Relaxed structures: Pt(111) on CaWO4(001) (scheelite structure)

The metal film is strained to fit the substrate, and the learned potential PET-MAD placed it. DFT then relaxed the substrate's upper half and the film's two nearest planes, with the rest of the film rigid.

The substrate's slab alone (16 Ca, 64 O and 16 W atoms), relaxed in r2SCAN+rVV10:
96
Lattice="10.4331 0 0 0 10.4331 0 0 0 30.1847" pbc="T T F"
O 4.069 0.885 5.5
O 9.285 0.885 5.5
O 1.153 4.341 5.501
O 6.37 4.341 5.501
O 4.069 6.101 5.5
O 9.285 6.101 5.5
O 1.153 9.557 5.501
O 6.37 9.557 5.501
W 0.002 0.004 6.503
W 5.219 0.004 6.503
Ca 2.61 2.612 6.505
Ca 7.827 2.612 6.505
W 0.002 5.221 6.503
W 5.219 5.221 6.503
Ca 2.61 7.829 6.505
Ca 7.827 7.829 6.505
O 0.915 1.295 7.402
O 6.132 1.295 7.402
O 4.304 3.931 7.402
O 9.52 3.931 7.402
O 0.915 6.512 7.402
O 6.132 6.512 7.402
O 4.304 9.147 7.402
O 9.52 9.147 7.402
O 3.473 1.25 8.287
O 8.69 1.25 8.287
O 1.745 3.975 8.285
O 6.961 3.975 8.285
O 3.473 6.466 8.287
O 8.69 6.466 8.287
O 1.745 9.191 8.285
O 6.961 9.191 8.285
W 2.61 0.003 9.245
W 7.826 0.003 9.245
Ca 0.001 2.611 9.237
Ca 5.218 2.611 9.237
W 2.61 5.219 9.245
W 7.826 5.219 9.245
Ca 0.001 7.827 9.237
Ca 5.218 7.827 9.237
O 1.349 0.814 10.221
O 6.566 0.814 10.221
O 3.867 4.403 10.221
O 9.084 4.403 10.221
O 1.349 6.03 10.221
O 6.566 6.03 10.221
O 3.867 9.62 10.221
O 9.084 9.62 10.221
O 3.843 1.789 11.102
O 9.059 1.789 11.102
O 1.375 3.428 11.101
O 6.592 3.428 11.101
O 3.843 7.005 11.102
O 9.059 7.005 11.102
O 1.375 8.645 11.101
O 6.592 8.645 11.101
Ca 0.001 0.001 12.074
Ca 5.218 0.001 12.074
W 2.609 2.609 12.097
W 7.826 2.609 12.097
Ca 0.001 5.217 12.074
Ca 5.218 5.217 12.074
W 2.609 7.825 12.097
W 7.826 7.825 12.097
O 1.726 1.36 13.041
O 6.943 1.36 13.041
O 3.492 3.858 13.04
O 8.708 3.858 13.04
O 1.726 6.576 13.041
O 6.943 6.576 13.041
O 3.492 9.075 13.04
O 8.708 9.075 13.04
O 4.29 1.326 13.908
O 9.506 1.326 13.908
O 0.93 3.892 13.908
O 6.146 3.892 13.908
O 4.29 6.543 13.908
O 9.506 6.543 13.908
O 0.93 9.109 13.908
O 6.146 9.109 13.908
Ca 2.61 0 14.812
Ca 7.827 0 14.812
W 0.003 2.608 14.805
W 5.219 2.608 14.805
Ca 2.61 5.217 14.812
Ca 7.827 5.217 14.812
W 0.003 7.825 14.805
W 5.219 7.825 14.805
O 1.143 1.72 15.811
O 6.36 1.72 15.811
O 4.08 3.496 15.812
O 9.296 3.496 15.812
O 1.143 6.937 15.811
O 6.36 6.937 15.811
O 4.08 8.713 15.812
O 9.296 8.713 15.812

The strained film alone (60 Pt atoms), relaxed in r2SCAN+rVV10:
60
Lattice="10.4331 0 0 0 10.4331 0 0 0 30.1847" pbc="T T F"
Pt 2.499 0.323 18.347
Pt 5.281 1.019 18.347
Pt 8.064 1.714 18.347
Pt 0.413 2.41 18.347
Pt 3.195 3.105 18.347
Pt 5.977 3.801 18.347
Pt 8.759 4.496 18.347
Pt 1.108 5.192 18.347
Pt 3.89 5.887 18.347
Pt 6.673 6.583 18.347
Pt 9.455 7.278 18.347
Pt 1.804 7.974 18.347
Pt 4.586 8.669 18.347
Pt 7.368 9.365 18.347
Pt 10.15 10.06 18.347
Pt 6.863 0.514 20.496
Pt 9.646 1.21 20.496
Pt 1.995 1.905 20.496
Pt 4.777 2.601 20.496
Pt 7.559 3.296 20.496
Pt 10.341 3.992 20.496
Pt 2.69 4.687 20.496
Pt 5.472 5.383 20.496
Pt 8.254 6.078 20.496
Pt 0.603 6.774 20.496
Pt 3.386 7.469 20.496
Pt 6.168 8.165 20.496
Pt 8.95 8.86 20.496
Pt 1.299 9.556 20.496
Pt 4.081 10.252 20.496
Pt 8.454 0.018 22.59
Pt 0.803 0.714 22.59
Pt 3.585 1.409 22.59
Pt 6.367 2.105 22.59
Pt 9.149 2.8 22.59
Pt 1.498 3.496 22.59
Pt 4.281 4.191 22.59
Pt 7.063 4.887 22.59
Pt 9.845 5.582 22.59
Pt 2.194 6.278 22.59
Pt 4.976 6.974 22.59
Pt 7.758 7.669 22.59
Pt 0.107 8.365 22.59
Pt 2.89 9.06 22.59
Pt 5.672 9.756 22.59
Pt 2.426 0.25 24.857
Pt 5.208 0.946 24.857
Pt 7.99 1.641 24.857
Pt 0.339 2.337 24.857
Pt 3.121 3.032 24.857
Pt 5.904 3.728 24.857
Pt 8.686 4.423 24.857
Pt 1.035 5.119 24.857
Pt 3.817 5.814 24.857
Pt 6.599 6.51 24.857
Pt 9.381 7.205 24.857
Pt 1.73 7.901 24.857
Pt 4.512 8.596 24.857
Pt 7.295 9.292 24.857
Pt 10.077 9.988 24.857
